Relaxed structures from a DFT study of Ru(Me-amd)(CO) adsorbed on Ru(0001) precovered with 9.8 O per nm²

They can include metastable forms and reference structures, such as a clean host or a free molecule. Learned potentials proposed many of the starting structures, and made any amorphous part.

A slab (C5H9N2O11Ru65), relaxed in rev-vdW-DF2 with the first 32 atoms held:
92
Lattice="10.8425 0 0 -5.4212 9.3898 0 0 0 25" pbc="T T F"
Ru 0 1.565 6
Ru 2.711 1.565 6
Ru 5.421 1.565 6
Ru 8.132 1.565 6
Ru -1.355 3.912 6
Ru 1.355 3.912 6
Ru 4.066 3.912 6
Ru 6.777 3.912 6
Ru -2.711 6.26 6
Ru 0 6.26 6
Ru 2.711 6.26 6
Ru 5.421 6.26 6
Ru -4.066 8.607 6
Ru -1.355 8.607 6
Ru 1.355 8.607 6
Ru 4.066 8.607 6
Ru 1.355 0.783 8.138
Ru 4.066 0.783 8.138
Ru 6.777 0.783 8.138
Ru 9.487 0.783 8.138
Ru 0 3.13 8.138
Ru 2.711 3.13 8.138
Ru 5.421 3.13 8.138
Ru 8.132 3.13 8.138
Ru -1.355 5.477 8.138
Ru 1.355 5.477 8.138
Ru 4.066 5.477 8.138
Ru 6.777 5.477 8.138
Ru -2.711 7.825 8.138
Ru 0 7.825 8.138
Ru 2.711 7.825 8.138
Ru 5.421 7.825 8.138
Ru -0.005 1.562 10.276
Ru 2.74 1.572 10.258
Ru 5.409 1.552 10.267
Ru 8.114 1.577 10.256
Ru -1.386 3.911 10.287
Ru 1.369 3.929 10.259
Ru 4.047 3.92 10.35
Ru 6.785 3.928 10.271
Ru -2.74 6.246 10.255
Ru 0.02 6.237 10.251
Ru 2.706 6.244 10.255
Ru 5.426 6.235 10.251
Ru -4.079 8.622 10.255
Ru -1.355 8.65 10.278
Ru 1.358 8.643 10.269
Ru 4.066 8.619 10.27
Ru -0.018 3.174 12.349
Ru 2.675 7.821 12.34
Ru -2.706 7.855 12.332
Ru 0.01 7.879 12.321
Ru 1.281 0.722 12.411
Ru 6.806 0.726 12.435
Ru 9.569 0.742 12.421
Ru 2.693 3.138 12.446
Ru 8.198 3.129 12.448
Ru -1.391 5.468 12.359
Ru 4.054 5.495 12.444
Ru 5.421 7.929 12.411
Ru 4.071 0.696 12.5
Ru 5.415 3.15 12.45
Ru 1.395 5.457 12.48
Ru 6.783 5.473 12.482
O 2.67 1.544 13.634
O 8.219 1.507 13.649
O 5.402 6.325 13.633
O -0.082 6.364 13.648
O 5.429 1.565 13.657
O 1.263 3.845 13.7
O 6.806 3.892 13.693
O -2.651 6.393 13.699
O 2.727 6.366 13.686
O 5.419 9.389 13.818
Ru -1.237 7.789 14.708
C 0.061 8.797 15.511
H -2.159 4.642 15.634
H -4.531 9.333 15.815
H 2.298 1.022 15.893
H -0.42 4.812 16.02
O 6.283 0.006 16.094
N -2.646 8.396 16.073
C 1.863 0.104 16.305
C -1.432 5.11 16.324
N -1.516 6.558 16.329
C -2.625 7.234 16.703
H 6.496 6.028 17.023
H -1.614 4.721 17.339
H 1.712 0.243 17.388
C -3.685 6.694 17.603
H -4.3 7.501 18.019
H -3.247 6.109 18.422

A slab (C5H9N2O11Ru65), relaxed in rev-vdW-DF2 with the first 32 atoms held:
92
Lattice="10.8425 0 0 -5.4212 9.3898 0 0 0 25" pbc="T T F"
Ru 0 1.565 6
Ru 2.711 1.565 6
Ru 5.421 1.565 6
Ru 8.132 1.565 6
Ru -1.355 3.912 6
Ru 1.355 3.912 6
Ru 4.066 3.912 6
Ru 6.777 3.912 6
Ru -2.711 6.26 6
Ru 0 6.26 6
Ru 2.711 6.26 6
Ru 5.421 6.26 6
Ru -4.066 8.607 6
Ru -1.355 8.607 6
Ru 1.355 8.607 6
Ru 4.066 8.607 6
Ru 1.355 0.783 8.138
Ru 4.066 0.783 8.138
Ru 6.777 0.783 8.138
Ru 9.487 0.783 8.138
Ru 0 3.13 8.138
Ru 2.711 3.13 8.138
Ru 5.421 3.13 8.138
Ru 8.132 3.13 8.138
Ru -1.355 5.477 8.138
Ru 1.355 5.477 8.138
Ru 4.066 5.477 8.138
Ru 6.777 5.477 8.138
Ru -2.711 7.825 8.138
Ru 0 7.825 8.138
Ru 2.711 7.825 8.138
Ru 5.421 7.825 8.138
Ru 2.707 1.585 10.228
Ru 5.442 1.57 10.235
Ru -0.005 1.551 10.277
Ru 8.125 1.571 10.253
Ru -1.382 3.909 10.3
Ru 1.37 3.918 10.263
Ru 4.047 3.924 10.337
Ru 6.782 3.918 10.267
Ru 2.704 6.242 10.262
Ru 5.428 6.232 10.252
Ru -2.726 6.259 10.271
Ru 0.009 6.256 10.265
Ru -4.07 8.6 10.267
Ru -1.359 8.595 10.274
Ru 1.347 8.621 10.288
Ru 4.065 8.617 10.273
Ru 4.074 0.76 12.271
Ru 2.679 7.818 12.343
Ru 1.271 0.704 12.411
Ru 6.8 0.718 12.418
Ru 9.574 0.738 12.426
Ru 2.712 3.134 12.446
Ru 5.395 3.149 12.441
Ru 8.187 3.121 12.446
Ru -0.017 3.151 12.354
Ru -1.36 5.463 12.398
Ru 4.062 5.487 12.437
Ru -2.681 7.885 12.44
Ru -0.023 7.923 12.444
Ru 5.414 7.919 12.427
Ru 1.375 5.458 12.472
Ru 6.775 5.465 12.467
O 8.203 1.487 13.647
O -2.68 6.304 13.62
O -0.016 6.319 13.61
O 5.4 6.325 13.637
O 2.718 1.417 13.668
O 5.398 1.48 13.689
O 1.289 3.823 13.681
O 6.785 3.874 13.678
O 2.736 6.347 13.671
O 0.01 -0.001 13.826
Ru 4.073 0.085 14.713
H 2.104 8.433 15.249
C -2.546 8.342 15.538
H 4.803 3.302 15.634
H 1.011 7.078 15.63
C 1.33 8.075 15.953
N 0.187 8.956 15.994
H 3.11 2.957 16.102
O -3.274 7.69 16.157
N 4.383 1.324 16.335
C 4.16 2.758 16.35
H 7.321 1.971 16.488
C 5.583 0.761 16.572
H 1.782 7.992 16.954
C 6.728 1.432 17.249
H 4.351 3.155 17.361
H 7.389 0.702 17.732
H 6.382 2.16 17.993

A slab (C5H9N2O11Ru65), relaxed in rev-vdW-DF2 with the first 32 atoms held:
92
Lattice="10.8425 0 0 -5.4212 9.3898 0 0 0 25" pbc="T T F"
Ru 0 1.565 6
Ru 2.711 1.565 6
Ru 5.421 1.565 6
Ru 8.132 1.565 6
Ru -1.355 3.912 6
Ru 1.355 3.912 6
Ru 4.066 3.912 6
Ru 6.777 3.912 6
Ru -2.711 6.26 6
Ru 0 6.26 6
Ru 2.711 6.26 6
Ru 5.421 6.26 6
Ru -4.066 8.607 6
Ru -1.355 8.607 6
Ru 1.355 8.607 6
Ru 4.066 8.607 6
Ru 1.355 0.783 8.138
Ru 4.066 0.783 8.138
Ru 6.777 0.783 8.138
Ru 9.487 0.783 8.138
Ru 0 3.13 8.138
Ru 2.711 3.13 8.138
Ru 5.421 3.13 8.138
Ru 8.132 3.13 8.138
Ru -1.355 5.477 8.138
Ru 1.355 5.477 8.138
Ru 4.066 5.477 8.138
Ru 6.777 5.477 8.138
Ru -2.711 7.825 8.138
Ru 0 7.825 8.138
Ru 2.711 7.825 8.138
Ru 5.421 7.825 8.138
Ru 2.707 1.585 10.229
Ru 5.443 1.57 10.235
Ru -0.005 1.551 10.277
Ru 8.125 1.57 10.253
Ru -1.383 3.909 10.3
Ru 1.37 3.918 10.263
Ru 4.047 3.924 10.338
Ru 6.782 3.917 10.268
Ru 2.704 6.242 10.262
Ru 5.428 6.232 10.252
Ru -2.726 6.259 10.271
Ru 0.009 6.256 10.265
Ru -4.07 8.6 10.266
Ru -1.36 8.595 10.274
Ru 1.347 8.621 10.289
Ru 4.065 8.617 10.273
Ru 4.075 0.761 12.271
Ru 2.679 7.818 12.343
Ru 1.27 0.704 12.41
Ru 6.798 0.718 12.419
Ru 9.574 0.737 12.425
Ru 2.712 3.134 12.446
Ru 5.394 3.148 12.442
Ru 8.186 3.12 12.446
Ru -0.017 3.151 12.354
Ru -1.36 5.463 12.397
Ru 4.062 5.487 12.437
Ru -2.681 7.885 12.439
Ru -0.023 7.923 12.444
Ru 5.413 7.918 12.427
Ru 1.375 5.458 12.473
Ru 6.774 5.465 12.467
O 8.202 1.487 13.646
O -2.681 6.303 13.62
O -0.017 6.318 13.61
O 5.4 6.325 13.637
O 2.717 1.416 13.667
O 5.396 1.479 13.694
O 1.288 3.823 13.681
O 6.784 3.874 13.678
O 2.736 6.347 13.672
O -5.412 9.389 13.826
Ru 4.068 0.082 14.713
H 2.093 8.411 15.272
C -2.554 8.34 15.533
H 4.774 3.29 15.64
H 0.987 7.066 15.647
C 1.311 8.061 15.971
N 0.175 8.951 16
H 3.087 2.946 16.126
O -3.285 7.689 16.15
N 4.364 1.313 16.342
C 4.14 2.746 16.363
C 5.56 0.748 16.592
H 7.25 2.028 16.581
H 1.755 7.976 16.976
C 6.687 1.413 17.305
H 4.345 3.142 17.372
H 7.38 0.679 17.732
H 6.319 2.073 18.1

A slab (C5H9N2O11Ru65), relaxed in rev-vdW-DF2 with the first 32 atoms held:
92
Lattice="10.8425 0 0 -5.4212 9.3898 0 0 0 25" pbc="T T F"
Ru 0 1.565 6
Ru 2.711 1.565 6
Ru 5.421 1.565 6
Ru 8.132 1.565 6
Ru -1.355 3.912 6
Ru 1.355 3.912 6
Ru 4.066 3.912 6
Ru 6.777 3.912 6
Ru -2.711 6.26 6
Ru 0 6.26 6
Ru 2.711 6.26 6
Ru 5.421 6.26 6
Ru -4.066 8.607 6
Ru -1.355 8.607 6
Ru 1.355 8.607 6
Ru 4.066 8.607 6
Ru 1.355 0.783 8.138
Ru 4.066 0.783 8.138
Ru 6.777 0.783 8.138
Ru 9.487 0.783 8.138
Ru 0 3.13 8.138
Ru 2.711 3.13 8.138
Ru 5.421 3.13 8.138
Ru 8.132 3.13 8.138
Ru -1.355 5.477 8.138
Ru 1.355 5.477 8.138
Ru 4.066 5.477 8.138
Ru 6.777 5.477 8.138
Ru -2.711 7.825 8.138
Ru 0 7.825 8.138
Ru 2.711 7.825 8.138
Ru 5.421 7.825 8.138
Ru 5.413 1.548 10.259
Ru -0.005 1.552 10.28
Ru 2.734 1.572 10.255
Ru 8.13 1.57 10.258
Ru -1.375 3.924 10.292
Ru 1.365 3.922 10.262
Ru 4.044 3.923 10.329
Ru 6.788 3.929 10.27
Ru -2.729 6.249 10.264
Ru 2.71 6.241 10.261
Ru 5.428 6.232 10.259
Ru 0.01 6.251 10.254
Ru -4.072 8.612 10.262
Ru -1.364 8.637 10.281
Ru 1.352 8.626 10.258
Ru 4.069 8.622 10.273
Ru -2.693 7.842 12.348
Ru 2.68 7.83 12.334
Ru -0.002 7.873 12.343
Ru 1.282 0.712 12.413
Ru 4.1 0.717 12.429
Ru 6.759 0.702 12.399
Ru 9.584 0.737 12.438
Ru 2.704 3.135 12.436
Ru 5.401 3.147 12.415
Ru 8.194 3.138 12.404
Ru -0.02 3.16 12.353
Ru -1.369 5.482 12.417
Ru 4.062 5.482 12.438
Ru 5.416 7.928 12.424
Ru 1.376 5.462 12.48
Ru 6.787 5.457 12.496
O 2.697 1.486 13.599
O 5.407 6.329 13.631
O -0.02 6.358 13.62
O 8.164 1.51 13.662
O 5.471 1.562 13.739
O 1.276 3.828 13.688
O -2.684 6.368 13.655
O 2.737 6.365 13.667
O 6.804 3.795 13.751
O -5.411 9.389 13.837
Ru 6.809 2.276 15.284
H -0.675 3.262 15.335
H 2.108 8.196 15.399
H 10.372 0.201 16.187
H -1.632 4.476 16.224
C -1.252 3.446 16.261
H 0.584 8.519 16.267
C 1.672 8.66 16.303
N 7.386 0.681 16.39
N 8.48 2.535 16.402
C 5.627 2.941 16.48
C 8.575 1.226 16.673
C 9.806 0.498 17.088
H -0.559 3.358 17.114
H 2.062 8.124 17.183
O 4.875 3.36 17.263
H 4.138 8.979 17.65
H -0.388 1.136 17.701

A slab (C5H9N2O11Ru65), relaxed in rev-vdW-DF2 with the first 32 atoms held:
92
Lattice="10.8425 0 0 -5.4212 9.3898 0 0 0 25" pbc="T T F"
Ru 0 1.565 6
Ru 2.711 1.565 6
Ru 5.421 1.565 6
Ru 8.132 1.565 6
Ru -1.355 3.912 6
Ru 1.355 3.912 6
Ru 4.066 3.912 6
Ru 6.777 3.912 6
Ru -2.711 6.26 6
Ru 0 6.26 6
Ru 2.711 6.26 6
Ru 5.421 6.26 6
Ru -4.066 8.607 6
Ru -1.355 8.607 6
Ru 1.355 8.607 6
Ru 4.066 8.607 6
Ru 1.355 0.783 8.138
Ru 4.066 0.783 8.138
Ru 6.777 0.783 8.138
Ru 9.487 0.783 8.138
Ru 0 3.13 8.138
Ru 2.711 3.13 8.138
Ru 5.421 3.13 8.138
Ru 8.132 3.13 8.138
Ru -1.355 5.477 8.138
Ru 1.355 5.477 8.138
Ru 4.066 5.477 8.138
Ru 6.777 5.477 8.138
Ru -2.711 7.825 8.138
Ru 0 7.825 8.138
Ru 2.711 7.825 8.138
Ru 5.421 7.825 8.138
Ru 2.702 1.586 10.227
Ru 5.442 1.564 10.226
Ru 8.117 1.567 10.242
Ru 5.418 6.232 10.237
Ru 0 1.563 10.301
Ru -1.372 3.911 10.254
Ru 1.371 3.916 10.262
Ru 4.044 3.93 10.31
Ru 6.791 3.917 10.306
Ru 2.712 6.249 10.263
Ru -2.708 6.26 10.274
Ru -0.008 6.261 10.29
Ru -4.069 8.597 10.276
Ru -1.35 8.601 10.268
Ru 1.343 8.628 10.29
Ru 4.067 8.61 10.271
Ru 4.074 0.766 12.271
Ru 2.684 7.829 12.34
Ru 1.263 0.704 12.422
Ru 6.772 0.749 12.404
Ru 9.567 0.713 12.429
Ru 0 3.144 12.428
Ru 2.708 3.142 12.427
Ru 8.157 3.138 12.417
Ru 5.415 3.178 12.369
Ru 4.09 5.458 12.442
Ru 6.751 5.45 12.425
Ru -2.676 7.882 12.422
Ru -0.016 7.933 12.442
Ru 5.417 7.915 12.436
Ru -1.383 5.455 12.466
Ru 1.389 5.474 12.472
O 8.154 1.49 13.616
O -2.763 6.311 13.625
O 5.423 6.283 13.645
O 0.008 6.365 13.622
O 2.728 1.418 13.66
O 5.408 1.614 13.684
O -1.371 3.861 13.715
O 1.389 3.858 13.699
O 2.763 6.353 13.655
O 5.425 9.376 13.838
Ru 4.135 0.147 14.718
H 2.19 8.531 15.251
C -2.448 8.374 15.548
H 4.71 3.366 15.597
H 1.095 7.173 15.622
C 1.41 8.171 15.948
N 0.267 9.05 15.98
H 3.079 2.969 16.214
O -3.155 7.704 16.173
N 4.425 1.384 16.343
C 4.154 2.807 16.374
C 5.634 0.841 16.583
H 7.389 2.035 16.574
H 1.856 8.088 16.952
C 6.756 1.505 17.306
H 4.423 3.224 17.359
H 7.387 0.768 17.818
H 6.385 2.235 18.035
